Relaxed point defects in SrNb8O14 (Pbam)

Each is one defect in a periodic cell, named by the atoms that it adds and removes. Nearby atoms may have rearranged, and its site needn't be the most stable one. Unless it was free, the lattice is the bulk crystal's, which may come from another functional.

One Sr vacancy (Nb32O56Sr3, net moment 2 μB), relaxed in r2SCAN:
91
Lattice="9.2551 0 5.9489 -9.2551 0 5.9489 0 -10.2815 -5.9489" pbc="T T T"
O -0.017 -7.721 -4.447
Nb -1.044 -8.635 -3.051
O 2.47 -8.438 -2.969
O 0 -5.141 -2.974
O -2.243 -9.373 -1.466
O -0.066 -7.733 -1.466
O 4.571 -7.674 -1.46
O 2.411 -6.026 -1.471
Nb -5.804 -9.487 -1.383
Nb 3.456 -9.509 -1.385
Nb -1.156 -5.939 -1.382
Nb 1.165 -4.356 -1.385
O 2.197 -8.728 0
O -6.949 -8.627 0
Nb -3.493 -8.576 0
Nb 5.739 -8.591 0
Nb 1.103 -6.846 0
O -2.442 -6.683 0
Sr -4.628 -5.141 0
Sr 4.628 -5.141 0
O 2.424 -3.566 0
Nb -1.111 -3.424 0
Nb -5.804 -9.487 1.383
Nb 3.456 -9.509 1.385
Nb -1.156 -5.939 1.382
Nb 1.165 -4.356 1.385
O -2.243 -9.373 1.466
O 6.974 -9.374 1.536
O -4.664 -7.661 1.479
O -0.066 -7.733 1.466
O 4.571 -7.674 1.46
O -6.842 -6.026 1.479
O 2.411 -6.026 1.471
O -2.413 -4.256 1.479
O -4.591 -2.621 1.479
O 0.017 -2.561 1.502
O 2.281 -0.908 1.536
Nb 1.044 -1.646 2.898
O 2.47 -8.438 2.969
O -2.127 -6.997 2.967
O 7.128 -6.997 2.982
Nb -5.694 -6.82 2.971
Nb 3.561 -6.82 2.978
O -4.628 -5.141 2.994
O 0 -5.141 2.974
O 4.628 -5.141 2.955
Nb -3.561 -3.462 2.971
Nb 5.694 -3.462 2.978
O -7.128 -3.284 2.967
O 2.127 -3.284 2.982
O -2.47 -1.843 2.98
O -4.628 0 2.974
O 4.628 0 2.974
Nb -1.044 -8.635 3.051
O 0 0 3.17
O -2.281 -9.374 4.413
O -0.017 -7.721 4.447
O -6.974 -0.908 4.413
O 4.591 -7.661 4.47
O 2.413 -6.026 4.47
O -2.411 -4.255 4.478
O 6.842 -4.256 4.47
O -4.571 -2.608 4.489
O 4.664 -2.621 4.47
O 0.066 -2.549 4.483
O 2.243 -0.909 4.483
Nb -1.165 -5.926 4.564
Nb 1.156 -4.343 4.567
Nb -3.456 -0.773 4.564
Nb 5.804 -0.795 4.566
Nb 1.111 -6.857 5.949
O -2.424 -6.715 5.949
O 2.442 -3.598 5.949
Nb -1.103 -3.435 5.949
Nb -5.739 -1.69 5.949
Nb 3.493 -1.706 5.949
O 6.949 -1.654 5.949
O -2.197 -1.554 5.949
Sr 0 0 5.949
Nb -1.165 -5.926 7.334
Nb 1.156 -4.343 7.33
Nb -3.456 -0.773 7.334
Nb 5.804 -0.795 7.332
O -2.411 -4.255 7.419
O -4.571 -2.608 7.409
O 0.066 -2.549 7.415
O 2.243 -0.909 7.415
O 0 0 8.728
O -2.47 -1.843 8.918
Nb 1.044 -1.646 9
O 0.017 -2.561 10.395

One interstitial H atom (HNb32O56Sr4, charge +1), loosely relaxed in r2SCAN:
93
Lattice="9.2551 0 5.9489 -9.2551 0 5.9489 0 -10.2815 5.9489" pbc="T T T"
O -0.007 -0.012 2.934
O -2.442 -1.852 2.959
Nb 1.059 -1.69 2.964
O -2.438 -4.268 4.47
O 0.029 -2.535 4.465
O 2.194 -0.896 4.467
Nb -3.446 -0.818 4.527
Nb -1.171 -5.945 4.553
Nb 1.158 -4.358 4.551
Nb 5.786 -0.803 4.555
Nb 1.11 -6.845 5.928
O -2.47 -6.713 5.926
O 2.456 -3.593 5.925
Nb -1.124 -3.46 5.926
Nb -5.748 -1.716 5.929
Nb 3.51 -1.702 5.926
O -2.173 -1.569 5.928
O 7.083 -1.571 5.926
H -4.633 -0.01 5.928
Sr 0.003 -0.003 5.95
Nb -1.172 -5.948 7.301
Nb 1.156 -4.36 7.299
Nb -3.453 -0.817 7.322
Nb 5.788 -0.805 7.299
O -2.212 -9.408 7.386
O -0.046 -7.77 7.388
O 4.571 -7.681 7.394
O 2.424 -6.037 7.383
O -2.437 -4.27 7.381
O 6.822 -4.273 7.381
O -4.587 -2.627 7.393
O 4.664 -2.631 7.39
O 0.032 -2.537 7.386
O -7.052 -0.896 7.387
O 2.195 -0.896 7.386
Nb -1.075 -8.615 8.896
O 2.424 -8.452 8.895
O -2.198 -6.992 8.902
O 7.056 -6.992 8.903
Nb -5.718 -6.814 8.888
Nb 3.535 -6.818 8.916
O -4.635 -5.154 8.897
O -0.008 -5.152 8.904
O 4.621 -5.152 8.897
Nb -3.55 -3.489 8.915
Nb 5.703 -3.492 8.887
O -7.073 -3.315 8.898
O 2.183 -3.314 8.9
O -2.442 -1.851 8.894
Nb 1.06 -1.69 8.894
O -4.636 -0.012 8.901
O -0.008 -0.012 8.884
O 4.621 -0.012 8.902
O -2.215 -9.412 10.417
O 7.047 -9.411 10.417
O -0.047 -7.771 10.414
O 9.211 -7.77 10.416
O -4.683 -7.679 10.41
O 4.576 -7.676 10.413
O -6.833 -6.036 10.42
O 2.42 -6.03 10.42
O -2.436 -4.272 10.421
O -4.592 -2.629 10.41
O 4.669 -2.626 10.41
O 0.032 -2.532 10.414
O 2.203 -0.893 10.415
Nb -5.819 -9.487 10.478
Nb 3.451 -9.502 10.504
Nb -1.169 -5.95 10.497
Nb 1.153 -4.354 10.499
O -7.096 -8.737 11.876
O 2.157 -8.733 11.877
Nb -3.515 -8.581 11.876
Nb 5.731 -8.603 11.878
Nb 1.105 -6.846 11.876
O -2.468 -6.728 11.876
Sr -4.653 -5.152 11.88
Sr 4.641 -5.154 11.878
O 2.456 -3.573 11.874
Nb -1.121 -3.456 11.876
Sr -0.021 -0.02 11.892
Nb 3.454 -9.502 13.247
Nb 1.152 -4.356 13.248
Nb -5.824 -9.489 13.276
O -2.22 -9.411 13.336
O -0.049 -7.774 13.336
O 4.576 -7.676 13.34
Nb -1.169 -5.953 13.255
O 2.422 -6.033 13.33
O 0.035 -2.535 13.336
O -0.007 -5.153 14.846
Nb -1.075 -8.614 14.863
O 2.428 -8.455 14.857

One interstitial H atom (HNb32O56Sr4, charge -1), loosely relaxed in r2SCAN:
93
Lattice="9.2551 0 5.9489 -9.2551 0 5.9489 0 -10.2815 5.9489" pbc="T T T"
O -2.436 -1.833 2.956
Nb 1.098 -1.704 2.956
O -2.435 -4.274 4.467
O -4.573 -2.618 4.469
O 0.033 -2.518 4.468
O 2.207 -0.884 4.468
Nb -1.147 -5.979 4.551
Nb 1.151 -4.348 4.576
Nb -3.477 -0.787 4.553
Nb 5.803 -0.767 4.559
Sr -0.009 -0.008 5.65
Nb 1.11 -6.814 5.943
O -2.471 -6.685 5.933
Sr -4.632 -5.131 5.946
O 2.454 -3.565 5.948
Nb -1.128 -3.449 5.926
Nb -5.746 -1.691 5.91
Nb 3.513 -1.683 5.947
O -2.177 -1.556 5.917
O 7.084 -1.55 5.939
Sr 4.623 -5.132 5.96
Sr -0.004 -10.261 6.236
Nb -1.16 -5.912 7.303
Nb 1.135 -4.279 7.33
Nb -3.468 -0.796 7.303
Nb 5.784 -0.784 7.307
O -2.215 -9.378 7.402
O -0.042 -7.745 7.407
O 4.571 -7.657 7.395
O 2.421 -5.98 7.401
O 6.82 -4.282 7.398
O -2.44 -4.248 7.384
O -4.592 -2.617 7.398
O 4.678 -2.61 7.395
O -9.222 -2.521 7.403
O -0.007 -2.489 7.394
O -7.052 -0.884 7.401
O 2.223 -0.879 7.406
O -0.006 -10.275 8.927
Nb -1.107 -8.565 8.914
O 2.426 -8.434 8.899
O 7.203 -7.118 8.91
O -2.209 -6.948 8.914
Nb -5.705 -6.815 8.918
Nb 3.517 -6.794 8.91
O -4.634 -5.135 8.897
O -0.005 -5.149 8.91
O 4.623 -5.133 8.892
O 9.249 -5.116 8.911
Nb -3.561 -3.454 8.919
Nb 5.731 -3.475 8.908
O -7.056 -3.32 8.911
O 2.043 -3.147 8.911
O -2.426 -1.833 8.904
Nb 0.92 -1.457 8.879
O -4.644 -0.009 8.903
O -0.062 -0.035 9.858
O -2.214 -9.386 10.42
O 6.947 -9.329 10.382
O -4.667 -7.66 10.42
O -0.041 -7.747 10.418
O 4.559 -7.645 10.421
O -6.819 -6.005 10.443
O 2.428 -5.996 10.417
O -2.449 -4.261 10.441
O -4.595 -2.606 10.416
O 0.008 -2.583 10.388
O 2.278 -0.921 10.384
Nb -5.808 -9.491 10.509
Nb 3.461 -9.479 10.501
Nb -1.159 -5.918 10.527
Nb 1.141 -4.296 10.502
O -7.089 -8.711 11.889
O 2.162 -8.717 11.87
Nb -3.519 -8.587 11.9
Nb 5.735 -8.572 11.863
Nb 1.117 -6.819 11.878
O -2.464 -6.701 11.898
O 2.463 -3.579 11.881
Nb -1.118 -3.45 11.887
Nb 1.15 -4.357 13.249
Nb -5.788 -9.484 13.255
Nb 3.457 -9.476 13.252
Nb -1.147 -5.982 13.278
O 2.43 -6.02 13.336
O -2.217 -9.4 13.357
O -0.004 -7.751 13.353
O 4.578 -7.65 13.35
H 0.046 -10.226 13.803
Nb -0.919 -8.81 14.831
O 4.634 -10.257 14.853
O 2.41 -8.437 14.855
O -0.014 -7.708 16.346

One interstitial H atom (HNb32O56Sr4, atomic moments summing to 0.9 μB), loosely relaxed in r2SCAN:
93
Lattice="9.2551 0 5.9489 -9.2551 0 5.9489 0 -10.2815 5.9489" pbc="T T T"
O -2.432 -1.863 2.976
Nb 1.268 -1.545 2.968
H 2.884 -0.614 2.963
O 0.021 -0.005 2.98
O 0.072 -2.573 4.431
O -2.427 -4.28 4.493
O -4.58 -2.625 4.464
Nb -1.146 -5.953 4.572
Nb 1.17 -4.332 4.553
Nb -3.454 -0.808 4.569
Nb 5.786 -0.818 4.562
O 1.975 -0.887 4.825
Nb 1.129 -6.846 5.942
O -2.455 -6.722 5.944
O 2.491 -3.624 5.948
Nb -1.083 -3.445 5.909
Nb -5.746 -1.737 5.917
O -2.167 -1.561 5.948
O 7.09 -1.561 5.948
Nb 3.511 -1.735 5.977
Sr -0.051 -0.007 5.981
O -7.293 -0.884 7.058
Nb -1.156 -5.94 7.313
Nb 1.166 -4.364 7.314
Nb -3.472 -0.822 7.334
Nb 5.804 -0.81 7.329
O -2.207 -9.399 7.409
O -0.039 -7.767 7.403
O 4.536 -7.721 7.409
O 2.43 -6.032 7.401
O -2.419 -4.255 7.387
O 6.831 -4.281 7.404
O -4.592 -2.633 7.416
O 4.677 -2.627 7.428
O 0.064 -2.524 7.385
O -9.185 -2.575 7.466
O 2.259 -0.884 7.491
O -4.596 -10.258 8.922
Nb -1.071 -8.611 8.923
O 2.343 -8.413 8.925
O -2.181 -6.981 8.923
O 7.064 -6.996 8.923
Nb -5.705 -6.837 8.923
Nb 3.552 -6.848 8.922
O -4.615 -5.151 8.921
O 4.632 -5.169 8.921
O -0.002 -5.146 8.923
Nb -3.526 -3.515 8.92
Nb 5.727 -3.501 8.922
O 2.18 -3.339 8.922
O -7.027 -3.239 8.92
O -2.44 -1.856 8.922
Nb 1.085 -1.697 8.921
O -0.023 -0.027 8.924
Nb 3.373 -9.583 10.441
O -2.21 -9.399 10.435
O -0.04 -7.764 10.441
O -4.645 -7.672 10.437
O 4.539 -7.715 10.438
O -6.807 -6.037 10.433
O 2.428 -6.03 10.443
O -4.59 -2.628 10.425
O 2.263 -0.885 10.352
Nb -5.783 -9.488 10.522
O 7.065 -9.406 10.462
Nb -1.156 -5.938 10.532
Nb 1.166 -4.362 10.53
O -2.421 -4.253 10.458
O 0.065 -2.521 10.461
O -7.029 -8.719 11.906
O 2.223 -8.718 11.889
Nb -3.527 -8.598 11.915
Nb 5.731 -8.598 11.881
Nb 1.129 -6.846 11.901
O -2.455 -6.723 11.899
Sr -4.633 -5.168 11.899
Sr 4.622 -5.174 11.896
O 2.492 -3.625 11.897
Nb -1.082 -3.445 11.935
Nb 3.473 -9.491 13.271
O -2.196 -9.408 13.333
Nb -1.148 -5.954 13.274
Nb 1.168 -4.335 13.291
Nb -5.891 -9.589 13.362
O -0.027 -7.778 13.363
O 4.61 -7.674 13.358
O 2.449 -6.04 13.359
O -4.396 -10.086 14.872
Nb -1.082 -8.63 14.869
O 2.431 -8.463 14.87
O 0.029 -5.193 14.871
O -0.026 -7.776 16.378
Sr -0.056 -10.28 17.801

One interstitial Zn atom (Nb32O56Sr4Zn, charge +2), loosely relaxed in r2SCAN:
93
Lattice="9.2551 0 5.9489 -9.2551 0 5.9489 0 -10.2815 5.9489" pbc="T T T"
O -2.371 -1.798 2.958
Nb 1.096 -1.683 2.956
Nb -1.158 -5.936 4.54
O -2.414 -4.252 4.469
Nb 1.181 -4.346 4.547
O -4.572 -2.621 4.464
O 0.058 -2.514 4.469
O 2.223 -0.887 4.479
Nb -3.471 -0.82 4.569
Nb 5.811 -0.809 4.553
Nb 1.13 -6.833 5.875
O -2.461 -6.705 5.916
O 2.49 -3.605 5.934
Nb -1.096 -3.446 5.927
Nb -5.731 -1.713 5.927
Nb 3.528 -1.708 5.936
O -2.154 -1.566 5.935
O 7.1 -1.569 5.93
Sr -4.587 -5.093 6.018
Sr 0.041 -0.027 5.968
O -2.178 -9.418 7.322
Nb -1.182 -5.939 7.279
Nb 1.188 -4.35 7.293
Nb -3.444 -0.811 7.313
Nb 5.784 -0.822 7.293
O -0.047 -7.758 7.419
O -2.412 -4.264 7.387
O 6.846 -4.251 7.397
O -4.569 -2.633 7.391
O 4.683 -2.62 7.401
O -9.198 -2.516 7.396
O 0.058 -2.545 7.398
O -7.032 -0.885 7.386
O 2.21 -0.889 7.389
O 2.397 -6.091 7.48
O -4.594 -10.279 8.906
O 0.036 -10.227 8.905
Nb -1.266 -8.762 8.906
O 2.548 -8.453 8.903
Zn 1.143 -7.175 8.91
O -2.156 -7.022 8.909
O 7.036 -7 8.908
Nb -5.676 -6.829 8.906
Nb 3.871 -6.787 8.906
O 0.042 -5.227 8.907
O -4.603 -5.15 8.905
O 4.676 -5.108 8.891
Nb -3.533 -3.462 8.91
Nb 5.791 -3.4 8.906
O -7.036 -3.285 8.906
O 2.199 -3.317 8.905
O -2.411 -1.847 8.908
Nb 1.096 -1.685 8.907
O 0.003 -0.015 8.912
O 2.398 -6.089 10.332
O 7.066 -9.408 10.432
O -0.048 -7.758 10.397
O -4.642 -7.682 10.409
O 4.634 -7.66 10.449
O -6.803 -6.023 10.426
O -2.413 -4.264 10.429
O -4.571 -2.631 10.421
O 0.059 -2.545 10.416
O 2.215 -0.891 10.421
Nb -5.783 -9.495 10.495
Nb 3.478 -9.517 10.517
O -2.176 -9.419 10.491
Nb -1.179 -5.938 10.539
Nb 1.19 -4.349 10.519
Sr -4.591 -5.1 11.805
Sr 0.04 -0.022 11.838
O -7.064 -8.719 11.878
O 2.191 -8.719 11.881
Nb -3.501 -8.607 11.878
Nb 5.757 -8.6 11.883
Nb 1.132 -6.835 11.938
O -2.462 -6.708 11.899
O 2.491 -3.609 11.879
Nb -1.095 -3.446 11.887
Nb -5.773 -9.52 13.241
Nb 3.47 -9.495 13.264
O -2.19 -9.409 13.331
O -4.623 -7.66 13.309
O 2.452 -6.025 13.337
Nb -1.16 -5.936 13.275
Nb 1.181 -4.347 13.265
O -0.033 -7.758 13.357
O 4.612 -7.682 13.353
O -4.605 -10.28 14.856
Nb -1.081 -8.627 14.855
O 2.444 -8.439 14.855
O 0.018 -5.136 14.855
O -0.034 -7.758 16.356

One interstitial Li atom (LiNb64O112Sr8, charge +1), relaxed in r2SCAN:
185
Lattice="9.2551 -10.2815 0 9.2551 10.2815 0 9.2551 0 11.8978" pbc="T T T"
Sr 4.621 -5.134 0.001
O 11.73 -3.598 0.011
Nb 8.145 -3.45 0.004
Nb 3.516 -1.689 0.003
Nb 12.769 -1.694 0.003
O 7.089 -1.561 0.005
O 16.341 -1.555 0
Sr 9.255 -0.002 0.001
O 2.172 1.567 0.005
O 11.416 1.557 0.002
Nb 10.367 3.451 0.004
O 11.715 6.703 0.005
Nb 8.145 6.836 0.001
Nb 8.067 -5.93 1.372
Nb 10.428 -4.349 1.378
Nb 5.799 -0.786 1.382
Nb 15.036 -0.793 1.372
Nb 3.466 0.797 1.373
Nb 12.709 0.799 1.379
O 7.065 0.887 1.447
O 16.321 0.89 1.406
O 4.628 2.641 1.428
Nb 8.091 4.35 1.382
Nb 10.424 5.942 1.383
O 9.228 -7.722 1.541
O 11.636 -6.064 1.543
O 6.823 -4.256 1.461
O 4.665 -2.605 1.471
O 13.928 -2.604 1.473
O 9.294 -2.535 1.474
O 2.203 -0.864 1.462
O 11.451 -0.882 1.457
O 9.218 2.533 1.473
O 13.841 2.615 1.461
O 11.684 4.264 1.459
O 6.826 6.027 1.459
O 9.295 7.768 1.465
O 11.74 -8.394 2.976
Li 10.388 -7.087 2.986
Nb 13.016 -6.81 2.976
O 9.284 -5.211 2.977
O 13.897 -5.109 2.98
Nb 5.7 -3.456 2.977
Nb 15.006 -3.419 2.978
O 11.454 -3.292 2.977
O 6.83 -1.845 2.977
O 16.111 -1.816 2.977
Nb 10.334 -1.675 2.977
O 4.642 0.028 2.977
O 9.251 0 2.978
O 13.894 0.014 2.977
O 18.505 0.021 2.984
Nb 17.303 1.606 2.975
Nb 8.178 1.676 2.977
O 11.684 1.854 2.977
O 7.04 3.292 2.977
O 16.286 3.278 2.977
Nb 12.806 3.471 2.977
O 9.253 5.148 2.977
O 13.883 5.143 2.977
O 11.456 7.004 2.977
Nb 10.331 8.611 2.977
O 11.633 -6.066 4.408
O 18.482 2.558 4.415
O 13.88 -7.642 4.525
O 16.084 -4.253 4.495
O 13.928 -2.605 4.483
O 9.294 -2.538 4.478
O 18.552 -2.517 4.489
O 11.45 -0.881 4.498
O 20.713 -0.864 4.493
O 7.061 0.888 4.506
O 16.316 0.893 4.545
O 9.218 2.531 4.482
O 13.84 2.613 4.492
O 11.687 4.265 4.496
O 16.081 6.027 4.493
O 13.921 7.673 4.485
Nb 12.723 -9.487 4.579
Nb 10.426 -4.351 4.575
Nb 5.802 -0.789 4.574
Nb 15.039 -0.795 4.583
Nb 12.712 0.796 4.574
Nb 8.088 4.348 4.574
Nb 17.32 4.349 4.584
Nb 10.421 5.939 4.57
O 11.731 -3.599 5.942
Nb 12.769 -1.694 5.949
O 20.682 1.567 5.948
Nb 10.367 3.451 5.947
O 11.715 6.703 5.95
Nb 12.771 8.592 5.948
Nb 15.011 -8.598 5.981
O 16.054 -6.697 5.957
Sr 13.902 -5.121 5.995
Nb 8.145 -3.449 5.953
Nb 17.401 -3.445 5.957
O 7.09 -1.56 5.95
O 16.341 -1.554 5.954
Sr 9.255 -0.001 5.952
Sr 18.522 -0.007 5.964
O 11.416 1.557 5.952
Nb 14.978 1.697 5.977
Nb 19.619 3.453 5.954
O 16.041 3.579 5.962
Sr 13.875 5.146 5.953
Nb 17.35 -5.933 7.333
Nb 10.426 -4.348 7.327
Nb 19.682 -4.344 7.33
Nb 15.046 -0.797 7.337
Nb 12.705 0.79 7.333
Nb 21.971 0.794 7.332
Nb 17.345 4.349 7.335
Nb 15.049 9.481 7.334
O 13.849 -7.672 7.428
O 11.691 -6.029 7.386
O 16.08 -4.26 7.404
O 13.923 -2.619 7.415
O 9.298 -2.527 7.412
O 18.55 -2.524 7.416
O 11.451 -0.887 7.4
O 20.707 -0.88 7.403
O 7.067 0.869 7.416
O 16.306 0.877 7.414
O 9.218 2.527 7.417
O 18.465 2.519 7.398
O 13.834 2.613 7.426
O 11.686 4.26 7.402
O 16.077 6.021 7.404
O 13.92 7.665 7.413
Nb 17.439 -8.606 8.93
O 16.315 -6.992 8.924
O 13.88 -5.143 8.917
O 18.518 -5.144 8.929
Nb 14.962 -3.469 8.931
O 11.46 -3.292 8.925
O 20.715 -3.291 8.927
O 16.085 -1.855 8.925
Nb 10.335 -1.678 8.925
Nb 19.59 -1.678 8.926
O 9.261 0 8.932
O 13.876 -0.009 8.926
O 18.516 0 8.921
O 23.131 -0.009 8.926
Nb 17.439 1.675 8.923
O 11.672 1.85 8.929
O 20.927 1.851 8.922
O 16.315 3.289 8.929
Nb 12.795 3.467 8.928
Nb 22.049 3.467 8.923
O 13.88 5.139 8.935
O 18.518 5.138 8.924
Nb 14.962 6.813 8.922
O 16.086 8.427 8.927
O 16.081 -4.26 10.447
O 13.92 -2.62 10.44
O 23.177 -2.621 10.438
O 18.554 -2.53 10.438
O 11.45 -0.88 10.45
O 16.319 0.869 10.435
O 25.558 0.877 10.436
O 18.473 2.525 10.436
O 13.849 2.605 10.421
O 23.089 2.61 10.424
O 16.082 6.022 10.447
O 18.551 7.755 10.435
O 18.466 -7.765 10.456
O 20.949 -6.029 10.467
Nb 17.343 -5.935 10.52
Nb 19.68 -4.35 10.522
O 20.703 -0.886 10.453
Nb 15.051 -0.804 10.521
Nb 24.302 -0.8 10.516
Nb 12.718 0.791 10.517
Nb 21.962 0.788 10.516
Nb 17.347 4.346 10.521
O 20.944 4.261 10.45
Nb 19.679 5.935 10.521
Nb 19.621 -6.829 11.896
O 16.041 -6.703 11.892
Sr 9.268 -0.009 11.878
Nb 15.012 1.683 11.873
Nb 24.233 1.696 11.877
O 16.055 3.583 11.895
Sr 13.902 5.161 11.856

One interstitial Mg atom (MgNb32O56Sr4, charge +2), loosely relaxed in r2SCAN:
93
Lattice="9.2551 0 5.9489 -9.2551 0 5.9489 0 -10.2815 5.9489" pbc="T T T"
O -2.371 -1.803 2.96
Nb 1.093 -1.683 2.956
O -4.594 -0.004 2.958
Nb -1.16 -5.936 4.544
O -2.417 -4.254 4.471
O -4.571 -2.619 4.467
O 0.061 -2.518 4.472
O 2.223 -0.886 4.478
Nb 1.179 -4.35 4.551
Nb -3.467 -0.82 4.57
Nb 5.807 -0.806 4.552
Nb 1.127 -6.842 5.877
O -2.458 -6.715 5.921
O 2.495 -3.614 5.936
Nb -1.097 -3.448 5.927
Nb -5.73 -1.707 5.929
Nb 3.524 -1.707 5.934
O -2.156 -1.57 5.938
O 7.099 -1.571 5.927
Sr -4.586 -5.088 6.017
Sr 0.037 -0.035 5.953
O -2.163 -9.418 7.325
Nb -1.182 -5.943 7.279
Nb 1.189 -4.351 7.291
Nb -3.447 -0.808 7.314
Nb 5.79 -0.82 7.296
O -2.412 -4.267 7.391
O 6.842 -4.254 7.397
O -4.571 -2.633 7.392
O 4.682 -2.616 7.4
O -9.196 -2.519 7.394
O 0.055 -2.55 7.402
O -7.035 -0.883 7.386
O 2.206 -0.892 7.387
O -0.013 -7.731 7.466
O 2.369 -6.11 7.507
O 0.037 -10.236 8.916
Nb -1.243 -8.742 8.906
O 2.549 -8.414 8.905
Mg 1.18 -7.074 8.909
O -2.172 -7.02 8.909
O 7.023 -6.999 8.909
Nb -5.68 -6.83 8.906
Nb 3.908 -6.807 8.906
O 0.071 -5.274 8.908
O -4.609 -5.148 8.911
O 4.655 -5.096 8.899
Nb -3.536 -3.459 8.909
Nb 5.783 -3.401 8.906
O -7.04 -3.289 8.907
O 2.194 -3.317 8.906
O -2.415 -1.845 8.908
Nb 1.094 -1.681 8.905
O -0.001 -0.017 8.922
O -0.015 -7.728 10.35
O 2.367 -6.109 10.306
O 7.06 -9.407 10.429
O -4.642 -7.686 10.405
O -6.803 -6.029 10.434
O -2.412 -4.265 10.424
O -4.573 -2.63 10.421
O 0.058 -2.549 10.414
O 2.213 -0.896 10.424
Nb -5.783 -9.498 10.494
Nb 3.472 -9.512 10.516
O -2.162 -9.42 10.489
O 4.637 -7.654 10.47
Nb -1.182 -5.941 10.537
Nb 1.19 -4.349 10.523
Sr -4.595 -5.102 11.795
Sr 0.037 -0.036 11.83
O -7.067 -8.722 11.875
O 2.189 -8.723 11.885
Nb -3.495 -8.607 11.869
Nb 5.757 -8.609 11.893
Nb 1.131 -6.844 11.937
O -2.458 -6.713 11.895
O 2.496 -3.615 11.879
Nb -1.095 -3.45 11.887
Nb -5.78 -9.513 13.244
Nb 3.473 -9.499 13.266
O -2.192 -9.41 13.333
O -4.617 -7.655 13.292
O 2.454 -6.03 13.332
Nb -1.162 -5.938 13.274
Nb 1.181 -4.351 13.265
O -0.038 -7.763 13.353
O 4.613 -7.686 13.358
O -4.609 -10.273 14.856
Nb -1.085 -8.625 14.854
O 2.442 -8.441 14.854
O 0.021 -5.146 14.856
O -0.04 -7.762 16.36

One interstitial P atom (Nb32O56PSr4, charge -3), loosely relaxed in r2SCAN:
93
Lattice="9.2551 0 5.9489 -9.2551 0 5.9489 0 -10.2815 5.9489" pbc="T T T"
O -2.437 -1.82 2.973
Nb 1.282 -1.585 2.973
O 0.041 -2.574 4.449
O -2.479 -4.25 4.514
Nb -1.195 -5.938 4.584
Nb 1.094 -4.348 4.58
Nb -3.482 -0.773 4.566
Nb 5.78 -0.775 4.556
O 4.853 -2.812 4.838
O 1.945 -0.843 4.784
Nb 1.088 -6.83 5.941
O 2.436 -3.582 5.946
Nb -5.759 -1.695 5.912
O -2.164 -1.537 5.924
O -2.495 -6.686 5.969
Sr -4.632 -5.121 5.978
Nb -1.135 -3.436 5.952
Nb 3.495 -1.698 5.979
O 7.092 -1.537 5.97
O -4.402 -2.812 7.055
O -7.308 -0.843 7.111
Nb -1.189 -5.913 7.332
Nb 1.144 -4.358 7.322
Nb -3.475 -0.778 7.337
Nb 5.775 -0.775 7.328
O -2.217 -9.386 7.424
O -0.056 -7.761 7.404
O 4.553 -7.609 7.357
O 2.403 -6.018 7.412
O 6.777 -4.25 7.379
O -9.214 -2.571 7.442
O 0.044 -2.508 7.396
O -2.382 -4.25 7.483
O 4.608 -2.561 7.493
O 2.223 -0.853 7.473
O 0.026 -10.278 8.92
O -4.639 -10.24 8.921
O 5.153 -9.65 8.921
Nb -1.058 -8.623 8.922
O 2.406 -8.404 8.918
O -2.192 -6.991 8.922
O 7.021 -6.99 8.921
Nb -5.712 -6.767 8.92
Nb 3.583 -6.821 8.92
O 0.001 -5.154 8.92
O 9.204 -5.167 8.92
O -4.673 -5.09 8.926
O 4.608 -5.119 8.923
O -7.16 -3.445 8.92
Nb 5.697 -3.442 8.921
Nb -3.669 -3.305 8.92
O 2.177 -3.298 8.919
O -2.386 -1.81 8.922
Nb 1.073 -1.676 8.921
P -5.493 -1.232 8.923
O 4.61 -2.561 10.349
O -2.215 -9.388 10.418
O -0.054 -7.758 10.436
O 9.192 -7.734 10.408
O -4.674 -7.637 10.422
O -6.85 -6.026 10.443
O 2.401 -6.016 10.428
O -2.381 -4.247 10.356
O 0.044 -2.505 10.446
O 2.224 -0.854 10.37
Nb -5.803 -9.454 10.536
Nb 3.462 -9.502 10.463
O 7.125 -9.389 10.549
O 4.551 -7.608 10.486
Nb -1.189 -5.911 10.51
Nb 1.145 -4.356 10.517
Sr -0.052 -10.269 11.905
Sr 9.201 -10.27 11.893
O -7.09 -8.699 11.902
O 2.164 -8.7 11.889
Nb -3.534 -8.577 11.883
Nb 5.72 -8.577 11.909
Nb 1.089 -6.828 11.9
O -2.495 -6.686 11.873
Sr -4.631 -5.122 11.856
O 2.436 -3.58 11.893
Nb -1.134 -3.435 11.889
O -2.133 -9.386 13.243
Nb -5.791 -9.507 13.326
Nb 3.453 -9.456 13.254
O 2.408 -6.024 13.346
Nb -1.195 -5.938 13.258
Nb 1.093 -4.346 13.259
O -0.062 -7.733 13.384
O 4.581 -7.637 13.369
O -0.032 -10.27 14.864
Nb -1.163 -8.644 14.87
O 2.443 -8.423 14.869
